Relaxed surfaces of Mn3FeCo4 (P4/mmm)

Miller indices refer to the conventional cell with roughly a = 2.9 Å, c = 11.4 Å. A slab's termination, or an adsorbate's site, needn't be the most stable one. Unless it was free, the lattice is the bulk crystal's, which may come from another functional.

A (001) slab (4 Co, 1 Fe and 3 Mn atoms, net moment 18.6 μB), relaxed in r2SCAN with the first 4 atoms held:
8
Lattice="2.8398 0 0 0 2.8398 0 0 0 24.1953" pbc="T T F"
Co 1.42 1.42 9.898
Mn 0 0 11.373
Co 1.42 1.42 12.801
Mn 0 0 14.214
Co 1.42 1.42 7.173
Fe 0 0 8.491
Co 1.42 1.42 15.641
Mn 0 0 17.074

A (104) slab (24 Co, 6 Fe and 18 Mn atoms, net moment 115 μB), relaxed in r2SCAN:
48
Lattice="2.8398 0 0 0 16.0862 0 0 0 24.3973" pbc="T T F"
Co 1.42 8.044 7.047
Co 1.42 3.901 7.121
Co 1.42 12.131 7.061
Co 1.42 0.144 7.214
Mn 0 6 7.181
Mn 0 10.086 7.168
Mn 0 14.158 7.201
Fe 0 2.03 7.322
Mn 0 8.065 9.105
Co 1.42 10.082 9.133
Mn 0 12.1 9.122
Fe 0 0.03 9.219
Co 1.42 1.999 9.228
Mn 0 4.047 9.19
Co 1.42 6.053 9.156
Co 1.42 14.154 9.216
Co 1.42 8.063 11.141
Mn 0 10.081 11.149
Co 1.42 4.055 11.211
Mn 0 6.059 11.176
Co 1.42 12.134 11.205
Fe 0 14.104 11.213
Co 1.42 16.082 11.193
Mn 0 2.046 11.266
Mn 0 8.069 13.131
Mn 0 0.034 13.249
Mn 0 4.056 13.221
Co 1.42 6.059 13.186
Co 1.42 10.119 13.205
Fe 0 12.097 13.184
Co 1.42 14.067 13.193
Co 1.42 2.052 13.257
Co 1.42 4.062 15.241
Mn 0 6.067 15.207
Co 1.42 8.116 15.169
Fe 0 10.085 15.179
Co 1.42 12.046 15.181
Co 1.42 0.033 15.265
Mn 0 2.05 15.292
Mn 0 14.101 15.275
Fe 0 8.085 17.076
Mn 0 0.028 17.229
Mn 0 4.115 17.217
Co 1.42 9.971 17.183
Mn 0 12.043 17.196
Co 1.42 6.213 17.276
Co 1.42 14.07 17.336
Co 1.42 2.071 17.35

A (103) slab (40 Co, 10 Fe and 30 Mn atoms, net moment 192.8 μB), relaxed in r2SCAN:
80
Lattice="2.8398 0 0 0 28.4476 0 0 0 25.6502" pbc="T T F"
Mn 0 0.138 7.111
Co 1.42 26.521 7.254
Co 1.42 12.567 7.56
Mn 0 10.358 7.742
Mn 0 24.469 7.652
Co 1.42 22.338 7.88
Co 1.42 8.204 7.998
Fe 0 20.484 8.33
Fe 0 6.342 8.425
Co 1.42 18.574 8.525
Co 1.42 4.431 8.575
Mn 0 2.34 8.828
Mn 0 16.476 8.815
Co 1.42 0.345 9.06
Co 1.42 14.417 9.051
Mn 0 26.773 9.295
Mn 0 12.491 9.531
Co 1.42 24.772 9.602
Co 1.42 10.54 9.743
Mn 0 22.773 9.895
Mn 0 8.572 10.023
Co 1.42 20.728 10.218
Co 1.42 6.543 10.326
Fe 0 18.764 10.508
Fe 0 4.579 10.563
Co 1.42 2.634 10.849
Co 1.42 16.824 10.832
Mn 0 0.584 11.076
Mn 0 14.794 11.138
Co 1.42 27.038 11.322
Co 1.42 12.806 11.479
Mn 0 25.053 11.606
Mn 0 10.809 11.767
Co 1.42 23.065 11.894
Co 1.42 8.832 12.04
Mn 0 21.072 12.216
Mn 0 6.856 12.345
Co 1.42 4.815 12.539
Co 1.42 19.028 12.479
Fe 0 2.86 12.825
Fe 0 17.084 12.825
Co 1.42 0.905 13.111
Co 1.42 15.139 13.171
Mn 0 27.311 13.305
Mn 0 13.095 13.434
Co 1.42 25.335 13.61
Co 1.42 11.102 13.756
Mn 0 23.358 13.883
Mn 0 9.115 14.044
Co 1.42 21.361 14.171
Co 1.42 7.129 14.328
Mn 0 19.373 14.512
Mn 0 5.136 14.574
Co 1.42 3.085 14.801
Co 1.42 17.343 14.818
Fe 0 1.14 15.087
Fe 0 15.403 15.142
Co 1.42 27.624 15.324
Co 1.42 13.439 15.432
Mn 0 25.595 15.627
Mn 0 11.394 15.755
Co 1.42 23.627 15.908
Co 1.42 9.395 16.049
Mn 0 21.676 16.119
Mn 0 7.395 16.355
Co 1.42 5.375 16.59
Co 1.42 19.75 16.599
Mn 0 3.38 16.822
Mn 0 17.691 16.835
Co 1.42 1.288 17.075
Co 1.42 15.593 17.125
Fe 0 27.825 17.225
Fe 0 13.683 17.32
Co 1.42 25.963 17.652
Co 1.42 11.83 17.771
Mn 0 23.809 17.908
Mn 0 9.699 17.998
Co 1.42 21.6 18.091
Co 1.42 7.646 18.396
Mn 0 5.582 18.539

A (100) slab (16 Co, 4 Fe and 12 Mn atoms, net moment 77.4 μB), relaxed in r2SCAN with the first 16 atoms held:
32
Lattice="2.8398 0 0 0 11.3903 0 0 0 24.2191" pbc="T T F"
Co 1.42 1.413 9.98
Co 1.42 4.316 9.98
Co 1.42 7.074 9.98
Co 1.42 9.977 9.98
Mn 0 0 11.4
Mn 0 2.841 11.4
Fe 0 5.695 11.4
Mn 0 8.549 11.4
Co 1.42 1.413 12.82
Co 1.42 4.316 12.82
Co 1.42 7.074 12.82
Co 1.42 9.977 12.82
Mn 0 0 14.239
Mn 0 2.841 14.239
Fe 0 5.695 14.239
Mn 0 8.549 14.239
Co 1.42 1.205 7.038
Co 1.42 10.185 7.038
Co 1.42 4.478 7.119
Co 1.42 6.912 7.119
Mn 0 2.835 8.503
Mn 0 8.555 8.503
Mn 0 0 8.601
Fe 0 5.695 8.582
Co 1.42 1.435 15.698
Co 1.42 4.334 15.712
Co 1.42 7.056 15.712
Co 1.42 9.955 15.698
Fe 0 5.695 17.011
Mn 0 0 17.112
Mn 0 2.829 17.137
Mn 0 8.562 17.137

A (102) slab (20 Co, 5 Fe and 15 Mn atoms, net moment 95.5 μB), relaxed in r2SCAN:
40
Lattice="2.8398 0 0 0 12.7277 0 0 0 26.9812" pbc="T T F"
Mn 0 7.693 7.142
Co 1.42 5.628 7.726
Co 1.42 12.547 7.814
Mn 0 10.29 8.319
Fe 0 3.829 8.462
Co 1.42 1.93 8.994
Co 1.42 8.328 8.988
Mn 0 6.39 9.641
Mn 0 0.006 9.733
Co 1.42 4.415 10.283
Co 1.42 10.841 10.29
Fe 0 2.55 10.939
Mn 0 8.932 10.922
Co 1.42 0.703 11.628
Co 1.42 7.029 11.575
Mn 0 5.128 12.225
Mn 0 11.457 12.223
Co 1.42 3.163 12.818
Co 1.42 9.55 12.849
Fe 0 1.295 13.491
Mn 0 7.659 13.491
Co 1.42 5.768 14.132
Co 1.42 12.155 14.163
Mn 0 3.861 14.758
Mn 0 10.19 14.756
Co 1.42 1.887 15.353
Co 1.42 8.289 15.406
Fe 0 0.04 16.042
Mn 0 6.386 16.059
Co 1.42 4.477 16.691
Co 1.42 10.903 16.699
Mn 0 2.585 17.248
Mn 0 8.928 17.34
Co 1.42 0.66 17.987
Co 1.42 6.99 17.993
Fe 0 11.489 18.52
Mn 0 5.028 18.662
Co 1.42 2.771 19.167
Co 1.42 9.69 19.255
Mn 0 7.625 19.84

A (111) slab (48 Co, 12 Fe and 36 Mn atoms, net moment 231.8 μB), relaxed in r2SCAN:
96
Lattice="4.016 0 0 0 23.1319 0 0 0 26.1451" pbc="T T F"
Mn 0 23.073 7.136
Co 2.008 1.495 7.303
Co 0 13.009 7.483
Mn 2.008 14.54 7.542
Mn 0 2.857 7.634
Co 2.008 4.283 7.877
Co 0 15.921 7.894
Fe 0 5.591 8.226
Fe 2.008 17.214 8.233
Co 2.008 6.94 8.338
Co 0 18.561 8.359
Mn 0 8.362 8.597
Mn 2.008 19.989 8.607
Co 2.008 9.802 8.763
Co 0 21.326 8.853
Co 2.008 12.604 9.106
Mn 2.008 22.802 9.117
Mn 0 11.166 9.167
Co 0 1.048 9.319
Mn 2.008 2.45 9.577
Mn 0 14.059 9.577
Co 0 3.906 9.876
Co 2.008 15.507 9.86
Fe 2.008 5.256 10.109
Fe 0 16.855 10.119
Co 0 6.605 10.353
Co 2.008 18.201 10.367
Mn 2.008 8.071 10.566
Mn 0 19.649 10.619
Co 0 9.437 10.828
Co 2.008 21.044 10.852
Mn 2.008 10.861 11.043
Mn 0 22.436 11.093
Co 2.008 0.699 11.335
Co 0 12.27 11.301
Mn 2.008 13.658 11.542
Mn 0 2.09 11.584
Co 2.008 3.554 11.839
Co 0 15.127 11.828
Fe 0 4.908 12.098
Fe 2.008 16.484 12.097
Co 2.008 6.269 12.32
Co 0 17.842 12.343
Mn 0 7.723 12.587
Mn 2.008 19.303 12.608
Co 2.008 9.119 12.812
Co 0 20.697 12.855
Mn 0 10.516 13.053
Mn 2.008 22.09 13.093
Co 0 0.355 13.333
Co 2.008 11.909 13.29
Mn 0 13.303 13.537
Mn 2.008 1.751 13.558
Co 0 3.205 13.825
Co 2.008 14.765 13.802
Fe 2.008 4.566 14.047
Fe 0 16.122 14.048
Co 0 5.92 14.306
Co 2.008 17.479 14.317
Mn 2.008 7.384 14.561
Mn 0 18.948 14.603
Co 0 8.775 14.81
Co 2.008 20.336 14.844
Mn 2.008 10.17 15.052
Mn 0 21.745 15.102
Co 2.008 0.037 15.317
Co 0 11.562 15.293
Mn 2.008 12.957 15.526
Mn 0 1.403 15.579
Co 2.008 2.869 15.793
Co 0 14.406 15.778
Fe 0 4.218 16.036
Fe 2.008 15.751 16.026
Co 2.008 5.568 16.27
Co 0 17.099 16.285
Mn 0 7.024 16.569
Mn 2.008 18.548 16.568
Co 2.008 8.427 16.826
Mn 0 9.804 17.028
Co 0 20.002 17.04
Mn 2.008 21.441 16.978
Co 2.008 11.28 17.292
Co 0 22.805 17.382
Mn 2.008 1.112 17.548
Mn 0 12.617 17.538
Co 0 2.534 17.807
Co 2.008 14.045 17.786
Fe 2.008 3.883 17.919
Fe 0 15.392 17.912
Co 0 5.191 18.268
Co 2.008 16.685 18.251
Mn 2.008 6.617 18.511
Mn 0 18.066 18.603
Co 2.008 19.597 18.662
Co 0 7.979 18.842
Mn 2.008 9.533 19.009
